Relaxed surfaces of SnHf3O8 (Pmmm)

Miller indices refer to the conventional cell with roughly a = 6.8 Å, b = 13.6 Å, c = 3.2 Å. A slab's termination, or an adsorbate's site, needn't be the most stable one. Unless it was free, the lattice is the bulk crystal's, which may come from another functional.

A (010) slab (6 Hf, 16 O and 2 Sn atoms), relaxed in r2SCAN with the first 10 atoms held:
24
Lattice="3.214 0 0 0 6.8186 0 0 0 27.8983" pbc="T T F"
Hf 0 0 12.261
O 0 2.081 12.261
Hf 1.607 3.409 12.261
O 0 4.738 12.261
O 1.607 0 13.593
O 1.607 3.409 14.354
Hf 1.607 0 15.677
O 0 1.327 15.68
Hf 0 3.409 15.689
O 0 5.491 15.68
O 1.607 3.409 7.552
O 0 1.267 8.689
Hf 0 3.409 8.684
O 0 5.551 8.689
Hf 1.607 0 8.942
O 1.607 3.409 10.218
O 1.607 0 10.898
O 1.607 3.409 17.027
O 1.607 0 17.756
Sn 1.607 3.409 19.02
Sn 0 0 19.231
O 0 2.148 19.247
O 0 4.67 19.247
O 1.607 0 20.395

A (121) slab (24 Hf, 64 O and 8 Sn atoms), relaxed in r2SCAN:
96
Lattice="7.5382 0 0 2.7407 14.8293 0 0 0 24.6656" pbc="T T F"
O 4.302 5.385 7.549
O 8.75 9.135 7.544
O 7.393 1.651 7.569
O 2.319 3.243 7.578
O 6.791 6.945 7.561
O 3.694 10.736 7.59
O 5.673 12.942 7.577
O 8.219 14.284 7.594
Hf 5.659 1.26 8.396
Hf 1.656 1.597 8.379
Hf 2.57 5.039 8.386
Hf 6.096 5.301 8.376
Hf 7.018 8.735 8.36
Hf 3.006 9.089 8.375
Sn 3.958 12.494 8.447
Sn 7.462 12.696 8.452
O 3.595 1.03 9.103
O 5.478 3.3 9.096
O 8.039 4.768 9.096
O 2.389 7.066 9.079
O 4.954 8.503 9.062
O 6.85 10.793 9.104
O 9.424 12.221 9.134
O 3.758 14.417 9.131
O 6 0.631 10.246
O 1.049 2.062 10.218
O 2.921 4.357 10.219
O 5.489 5.781 10.202
O 7.367 8.07 10.194
O 2.408 9.526 10.221
O 4.285 11.769 10.314
O 6.849 13.188 10.328
Hf 1.753 7.626 10.942
Hf 5.393 7.76 10.928
Hf 0.377 0.185 11.003
Hf 4.021 0.33 10.989
Hf 4.838 3.881 10.953
Hf 0.946 4.04 10.956
Sn 6.192 11.364 11.01
Sn 2.352 11.451 11.004
O 4.068 2.203 11.836
O 6.676 3.607 11.825
O 8.532 5.919 11.806
O 3.592 7.31 11.789
O 5.441 9.627 11.796
O 8.052 11.02 11.819
O 9.895 13.314 11.85
O 4.954 14.736 11.869
O 1.548 3.243 12.84
O 4.156 4.647 12.829
O 6.011 6.943 12.797
O 8.608 8.365 12.816
O 2.913 10.659 12.846
O 7.231 0.93 12.859
O 5.524 12.053 12.87
O 7.373 14.37 12.877
Hf 7.278 2.81 13.709
Hf 3.387 2.969 13.713
Hf 4.204 6.52 13.676
Hf 7.848 6.665 13.662
Sn 8.613 10.228 13.661
Sn 4.773 10.315 13.655
Hf 5.572 13.919 13.737
Hf 9.212 14.053 13.723
O 4.116 8.491 14.337
O 5.304 2.493 14.447
O 7.175 4.788 14.447
O 2.225 6.219 14.419
O 6.68 9.91 14.351
O 8.557 12.153 14.445
O 2.735 1.069 14.464
O 3.598 13.61 14.472
O 7.208 7.263 15.535
O 9.08 9.458 15.531
O 7.724 2.082 15.569
O 2.746 3.549 15.57
O 4.63 5.819 15.563
O 4.115 10.887 15.562
O 6.011 13.176 15.604
O 8.576 14.613 15.586
Sn 3.503 8.983 16.214
Sn 7.007 9.185 16.219
Hf 2.129 1.549 16.289
Hf 5.654 1.811 16.28
Hf 6.569 5.253 16.286
Hf 2.566 5.59 16.269
Hf 7.959 12.59 16.291
Hf 3.947 12.944 16.306
O 3.923 1.465 17.116
O 5.905 3.607 17.088
O 8.37 5.199 17.096
O 2.747 7.395 17.071
O 5.293 8.737 17.088
O 7.272 10.943 17.075
O 9.754 12.545 17.121
O 4.174 14.734 17.105

A (010) slab (6 Hf, 16 O and 2 Sn atoms), relaxed in r2SCAN with the first 10 atoms held:
24
Lattice="3.214 0 0 0 6.8186 0 0 0 27.8802" pbc="T T F"
Hf 1.607 0 12.248
O 0 1.327 12.251
Hf 0 3.409 12.26
O 0 5.491 12.251
O 1.607 3.409 13.593
O 1.607 0 14.336
Sn 0 0 15.653
O 0 2.082 15.653
Sn 1.607 3.409 15.653
O 0 4.737 15.653
O 1.607 0 7.54
Hf 0 0 8.673
O 0 2.143 8.688
O 0 4.676 8.688
Hf 1.607 3.409 8.945
O 1.607 0 10.204
O 1.607 3.409 10.903
O 1.607 0 16.992
O 1.607 3.409 17.682
Hf 1.607 0 18.956
O 0 1.265 19.203
Hf 0 3.409 19.193
O 0 5.554 19.203
O 1.607 3.409 20.324

A (100) slab (12 Hf, 32 O and 4 Sn atoms), relaxed in r2SCAN with the first 20 atoms held:
48
Lattice="3.214 0 0 0 13.6418 0 0 0 27.8835" pbc="T T F"
Sn 1.607 0 12.237
O 1.607 2.06 12.237
Hf 0 3.393 12.237
O 1.607 4.728 12.237
Hf 1.607 6.821 12.237
O 1.607 8.914 12.237
Hf 0 10.249 12.237
O 1.607 11.582 12.237
O 0 0 13.564
O 0 6.821 13.565
O 0 3.402 14.319
O 0 10.24 14.319
Sn 0 0 15.646
O 1.607 1.316 15.646
Hf 1.607 3.405 15.646
O 1.607 5.489 15.646
Hf 0 6.821 15.646
O 1.607 8.153 15.646
Hf 1.607 10.237 15.646
O 1.607 12.326 15.646
O 0 3.366 7.538
O 0 10.276 7.538
O 1.607 5.554 8.637
O 1.607 8.088 8.637
O 1.607 1.259 8.698
Hf 1.607 3.419 8.669
Hf 1.607 10.223 8.669
O 1.607 12.383 8.698
Sn 0 0 8.936
Hf 0 6.821 8.909
O 0 3.429 10.187
O 0 10.213 10.187
O 0 0 10.925
O 0 6.821 10.861
O 0 3.408 16.999
O 0 10.233 16.999
O 0 0 17.698
O 0 6.821 17.683
Hf 0 3.401 18.958
Hf 0 10.241 18.958
Sn 1.607 0 19.171
O 1.607 2.135 19.169
O 1.607 4.673 19.216
Hf 1.607 6.821 19.222
O 1.607 8.969 19.216
O 1.607 11.507 19.169
O 0 0 20.334
O 0 6.821 20.35

A (120) slab (18 Hf, 48 O and 6 Sn atoms), relaxed in r2SCAN with the first 32 atoms held:
72
Lattice="3.214 0 0 0 19.2892 0 0 0 28.9554" pbc="T T F"
O 1.607 3.876 11.797
O 1.607 8.708 11.787
O 1.607 13.531 11.786
O 1.607 18.329 11.811
O 0 1.461 12.334
O 0 6.289 12.328
O 0 11.118 12.322
O 0 15.934 12.328
Hf 1.607 2.401 13.271
Hf 1.607 7.228 13.267
Hf 1.607 12.054 13.263
Sn 1.607 16.872 13.267
O 0 3.338 14.212
O 0 8.167 14.206
O 0 12.995 14.2
O 0 17.811 14.206
O 1.607 0.925 14.748
O 1.607 5.747 14.747
O 1.607 10.58 14.737
O 1.607 15.416 14.723
Hf 0 4.803 15.691
Hf 0 9.638 15.678
Hf 0 14.473 15.666
Sn 0 19.283 15.678
O 1.607 3.861 16.633
O 1.607 8.696 16.62
O 1.607 13.529 16.609
O 1.607 18.352 16.609
O 0 11.109 17.15
O 0 15.939 17.145
O 0 1.466 17.151
O 0 6.282 17.157
O 0 6.523 7.448
O 0 11.462 7.425
O 0 1.68 7.472
O 0 16.158 7.476
Hf 1.607 7.111 8.438
Hf 1.607 2.271 8.458
Sn 1.607 12.027 8.474
Hf 1.607 16.75 8.453
O 0 3.477 9.307
O 0 8.315 9.284
O 0 13.147 9.343
O 0 17.952 9.31
O 1.607 5.803 9.93
O 1.607 10.653 9.946
O 1.607 0.968 9.954
O 1.607 15.451 9.961
Hf 0 4.784 10.847
Hf 0 9.626 10.825
Sn 0 14.464 10.887
Hf 0 19.24 10.864
Sn 1.607 2.392 18.082
Hf 1.607 7.194 18.083
Hf 1.607 12.024 18.094
Hf 1.607 16.85 18.095
O 0 3.406 18.946
O 0 8.182 19.033
O 0 13.041 19.011
O 0 17.87 18.996
O 1.607 1.106 19.623
O 1.607 5.845 19.627
O 1.607 10.711 19.628
O 1.607 15.551 19.643
Sn 0 4.695 20.489
Hf 0 9.519 20.505
Hf 0 14.352 20.5
Hf 0 19.208 20.465
O 1.607 4.102 21.525
O 1.607 8.955 21.5
O 1.607 13.763 21.488
O 1.607 18.636 21.461
